Relaxed structures: Sr2MgPoO6

One point defect at a time was put into Sr2MgPoO6: O vacancy (3-fold site); Sr vacancy; Po-on-Sr antisite. The perfect cell has 30 atoms. In each cell the atoms and the lattice relaxed.

Sr2MgPoO6 (C2/m), relaxed in r2SCAN:
{"group": "C2/m", "cell": {"a": 9.916, "b": 5.716, "c": 5.775, "beta": 125.53}, "sites": [["Mg", "2a", 0, 0, 0], ["O", "4i", 0.2466, 0.5, 0.8186], ["O", "8j", 0.0393, 0.2516, 0.2933], ["Po", "2d", 0, 0.5, 0.5], ["Sr", "4i", 0.2497, 0.5, 0.2573]]}

Sr2MgPoO6 (C2/m), relaxed in PBEsol:
{"group": "C2/m", "cell": {"a": 9.901, "b": 5.707, "c": 5.77, "beta": 125.51}, "sites": [["Mg", "2a", 0, 0, 0], ["O", "4i", 0.2472, 0.5, 0.8244], ["O", "8j", 0.0432, 0.2506, 0.2968], ["Po", "2d", 0, 0.5, 0.5], ["Sr", "4i", 0.2495, 0.5, 0.258]]}

Sr2MgPoO6 (C2/m), relaxed in r2SCAN+D3(BJ)-ATM:
{"group": "C2/m", "cell": {"a": 9.879, "b": 5.693, "c": 5.761, "beta": 125.57}, "sites": [["Mg", "2a", 0, 0, 0], ["O", "4i", 0.2471, 0.5, 0.8193], ["O", "8j", 0.0386, 0.2513, 0.2922], ["Po", "2d", 0, 0.5, 0.5], ["Sr", "4i", 0.2498, 0.5, 0.2569]]}

A neutral O vacancy (3-fold site) in Sr2MgPoO6 (C2/m), 30-atom cell, relaxed in r2SCAN:
29
Lattice="-3.4136 0 4.6805 6.5804 0 4.6018 4.997 8.6497 -0.0393" pbc="T T T"
Sr 1.605 3.086 1.23
O 4.464 7.197 1.291
O 4.347 4.313 1.428
Po 3.312 5.815 2.344
O 2.164 1.511 3.223
O 7.161 7.138 3.183
O 7.169 4.191 3.34
O 2.277 7.298 3.296
Sr 0.069 0 3.423
Sr 4.941 2.784 3.396
O 2.172 4.459 3.38
O 4.55 0 3.685
O 4.653 5.857 3.84
O -0.344 2.793 3.879
Mg 6.345 0 4.492
Mg 1.582 2.861 4.636
Mg 6.579 5.789 4.596
O 8.533 5.76 5.447
O 3.536 2.889 5.486
Sr 3.116 0 5.75
O 6.047 1.453 5.932
Sr 3.188 5.564 5.871
O 6.087 7.192 5.935
O 1.09 1.458 5.975
O 5.931 4.336 6.069
Po -0.197 0 6.816
Po 4.896 2.835 6.985
O 3.86 1.352 7.937
Sr 6.524 5.865 8.037

A neutral O vacancy (3-fold site) in Sr2MgPoO6 (C2/m), 30-atom cell, relaxed in PBEsol:
29
Lattice="-3.4122 0 4.6696 6.5808 0 4.5933 4.9965 8.6449 -0.0382" pbc="T T T"
Sr 1.593 3.108 1.239
O 4.491 7.181 1.279
O 4.358 4.281 1.476
Po 3.311 5.814 2.348
O 7.15 7.123 3.143
O 2.153 1.522 3.181
O 2.243 7.313 3.244
Sr 0.084 0 3.39
Sr 4.951 2.739 3.387
O 7.129 4.167 3.353
O 2.133 4.478 3.391
O 4.538 0 3.698
O -0.366 2.715 3.916
O 4.631 5.93 3.878
Mg 6.353 0 4.483
Mg 1.584 2.859 4.622
Mg 6.58 5.786 4.584
O 3.553 2.914 5.447
O 8.549 5.731 5.409
Sr 3.123 0 5.743
O 6.076 1.464 5.91
Sr 3.177 5.537 5.87
O 6.129 7.194 5.925
O 1.132 1.451 5.963
O 5.942 4.364 6.108
Po -0.182 0 6.787
Po 4.895 2.831 6.979
O 3.827 1.332 7.876
Sr 6.536 5.906 8.018

A neutral O vacancy (3-fold site) in Sr2MgPoO6 (C2/m), 30-atom cell, relaxed in r2SCAN+D3(BJ)-ATM:
29
Lattice="-3.4031 0 4.6702 6.5487 0 4.5834 4.9759 8.6216 -0.0434" pbc="T T T"
Sr 1.603 3.07 1.221
O 4.447 7.178 1.288
O 4.329 4.301 1.41
Po 3.298 5.796 2.333
O 2.152 1.507 3.219
O 7.128 7.115 3.175
O 7.138 4.184 3.319
O 2.272 7.272 3.295
Sr 0.058 0 3.427
Sr 4.912 2.779 3.382
O 2.162 4.438 3.363
O 4.528 0 3.668
O 4.638 5.823 3.824
O -0.338 2.799 3.868
Mg 6.319 0 4.476
Mg 1.572 2.855 4.622
Mg 6.548 5.767 4.579
O 8.485 5.748 5.423
O 3.509 2.873 5.466
Sr 3.098 0 5.73
Sr 3.175 5.551 5.848
O 6.02 1.444 5.914
O 6.045 7.167 5.91
O 1.069 1.455 5.954
O 5.902 4.321 6.037
Po -0.215 0 6.794
Po 4.871 2.825 6.96
O 3.845 1.349 7.922
Sr 6.485 5.843 8.009

A neutral Sr vacancy in Sr2MgPoO6 (C2/m), 30-atom cell, spin-polarized, relaxed in r2SCAN:
29
Lattice="-3.3561 0 4.6954 6.5799 0 4.6967 4.968 8.5507 0.0006" pbc="T T T"
Sr 1.616 2.866 1.205
O 4.294 6.999 1.166
O 4.296 4.241 1.38
Po 3.299 5.723 2.376
O 2.421 1.519 3.336
O 7.389 7.032 3.336
O 2.183 7.104 3.319
O 7.183 4.249 3.369
O 2.215 4.302 3.368
Sr 4.939 2.848 3.536
O 4.715 0 3.8
O -0.277 2.986 3.821
O 4.691 5.565 3.822
Mg -3.321 0 4.694
Mg 1.57 2.801 4.689
Mg 6.538 5.749 4.69
O 3.467 2.904 5.621
O 8.435 5.647 5.622
O -1.542 0 5.671
Sr 3.257 0 5.885
O 5.906 1.551 5.862
Sr 3.228 5.685 5.901
O 1.048 1.418 6.087
O 5.908 4.31 6.076
O 6.016 7.133 6.088
Po -0.048 0 7.022
Po 4.911 2.827 7.072
O 3.795 1.447 8.015
Sr 6.551 5.703 8.232

A neutral Sr vacancy in Sr2MgPoO6 (C2/m), 30-atom cell, spin-polarized, relaxed in PBEsol:
29
Lattice="-3.3571 0 4.6965 6.5743 0 4.6923 4.9657 8.5357 -0.0021" pbc="T T T"
O 4.308 6.957 1.142
Sr 1.608 2.891 1.208
O 4.296 4.197 1.413
Po 3.293 5.709 2.377
O 2.442 1.556 3.309
O 7.408 6.98 3.307
O 2.156 7.11 3.286
O 7.139 4.228 3.378
O 2.173 4.308 3.38
Sr 4.928 2.818 3.539
O 4.701 0 3.82
O -0.298 2.992 3.853
O 4.667 5.544 3.851
Mg -3.31 0 4.704
Mg 1.565 2.792 4.686
Mg 6.531 5.743 4.684
O -1.519 0 5.635
O 3.462 2.933 5.604
O 8.428 5.603 5.602
O 5.916 1.578 5.836
Sr 3.25 0 5.882
Sr 3.217 5.645 5.903
O 1.094 1.401 6.089
O 5.904 4.339 6.107
O 6.06 7.135 6.087
Po -0.061 0 7.008
Po 4.901 2.827 7.071
O 3.765 1.426 7.981
Sr 6.536 5.718 8.234

A neutral Sr vacancy in Sr2MgPoO6 (C2/m), 30-atom cell, spin-polarized, relaxed in r2SCAN+D3(BJ)-ATM:
29
Lattice="-3.3484 0 4.6846 6.5583 0 4.6812 4.9533 8.5263 -0.0017" pbc="T T T"
Sr 1.613 2.848 1.2
O 4.28 6.988 1.165
O 4.288 4.234 1.366
Po 3.288 5.708 2.365
O 2.408 1.511 3.334
O 7.362 7.015 3.333
O 2.174 7.082 3.317
O 2.213 4.282 3.353
Sr 4.924 2.848 3.526
O 4.704 0 3.79
O -0.276 2.978 3.81
O 4.677 5.548 3.809
Mg -3.314 0 4.683
Mg 1.562 2.794 4.676
Mg 6.516 5.732 4.675
O 3.449 2.889 5.601
O 8.403 5.637 5.599
O -1.537 0 5.651
O 5.885 1.539 5.848
Sr 3.243 0 5.866
Sr 3.218 5.678 5.883
O 5.893 4.292 6.049
O 1.035 1.421 6.073
O 5.988 7.105 6.071
Po -0.051 0 7.004
Po 4.893 2.818 7.048
O 3.779 1.444 8
O 3.818 4.244 8.036
Sr 6.529 5.679 8.208

A neutral Po-on-Sr antisite in Sr2MgPoO6 (C2/m), 30-atom cell, relaxed in r2SCAN:
30
Lattice="-3.3933 0 4.7218 6.6614 0 4.7289 5.0273 8.6456 0.0036" pbc="T T T"
Sr 1.654 2.663 1.191
O 4.493 7.341 1.649
Po 3.327 5.725 2.347
O 2.303 4.145 3.126
Po 0.128 0 3.433
O 2.178 7.045 3.407
O 1.742 1.345 3.459
Sr 5.084 3.025 3.484
O 6.77 7.3 3.463
O -0.393 3.098 3.89
O 4.634 5.547 3.893
O 4.838 0 4.018
Mg -3.351 0 4.697
Mg 1.607 2.903 4.735
Mg 6.634 5.743 4.739
O -1.409 0 5.35
O 3.649 2.707 5.527
O 8.677 5.939 5.531
O 6.178 4.097 5.923
O 1.151 4.549 5.919
Sr 3.288 5.982 5.916
Sr 3.317 0 5.984
O 1.034 1.615 6.216
O 6.061 7.031 6.219
O 6.127 1.304 6.374
Po 0.079 0 7.126
Po 4.961 2.921 7.073
O 3.938 4.501 7.851
O 3.812 1.601 8.132
Sr 6.718 5.621 8.209

A neutral Po-on-Sr antisite in Sr2MgPoO6 (C2/m), 30-atom cell, relaxed in PBEsol:
30
Lattice="-3.3763 0 4.7017 6.6539 0 4.7275 5.0151 8.6422 0.0129" pbc="T T T"
Sr 1.649 2.645 1.198
O 4.496 7.352 1.664
Po 3.322 5.726 2.344
O 2.292 4.134 3.106
Po 0.123 0 3.444
O 1.772 1.344 3.445
O 2.149 7.043 3.4
Sr 5.077 3.038 3.472
O 6.787 7.299 3.458
O -0.388 3.093 3.895
O 4.627 5.549 3.908
O 4.807 0 4.042
Mg -3.348 0 4.681
Mg 1.619 2.902 4.724
Mg 6.634 5.74 4.737
O -1.386 0 5.303
O 3.661 2.688 5.496
O 8.676 5.954 5.509
O 6.203 4.082 5.908
O 1.188 4.561 5.895
Sr 3.288 5.997 5.913
Sr 3.297 0 5.982
O 1.049 1.628 6.208
O 6.064 7.014 6.221
O 6.135 1.29 6.378
Po 0.08 0 7.121
Po 4.961 2.916 7.058
O 3.931 4.508 7.82
O 3.788 1.599 8.115
Sr 6.716 5.604 8.186

A neutral Po-on-Sr antisite in Sr2MgPoO6 (C2/m), 30-atom cell, relaxed in r2SCAN+D3(BJ)-ATM:
30
Lattice="-3.3868 0 4.7111 6.6384 0 4.7109 5.0126 8.6171 -0.0001" pbc="T T T"
Sr 1.65 2.658 1.185
O 4.476 7.316 1.638
Po 3.316 5.705 2.338
O 2.293 4.133 3.122
Po 0.124 0 3.426
O 1.738 1.341 3.447
O 2.172 7.026 3.398
O 6.75 7.276 3.447
Sr 5.065 3.007 3.474
O -0.39 3.089 3.88
O 4.622 5.528 3.88
O 4.827 0 4.007
Mg -3.342 0 4.688
Mg 1.597 2.895 4.718
Mg 6.61 5.722 4.718
O -1.415 0 5.346
O 3.629 2.7 5.507
O 8.641 5.917 5.507
O 6.156 4.085 5.902
O 1.144 4.532 5.902
Sr 3.275 5.959 5.896
Sr 3.308 0 5.961
O 1.026 1.613 6.19
O 6.038 7.004 6.19
O 6.102 1.301 6.349
Po 4.942 2.912 7.049
Po 0.071 0 7.104
O 3.919 4.484 7.833
O 3.797 1.591 8.109
Sr 6.691 5.61 8.185
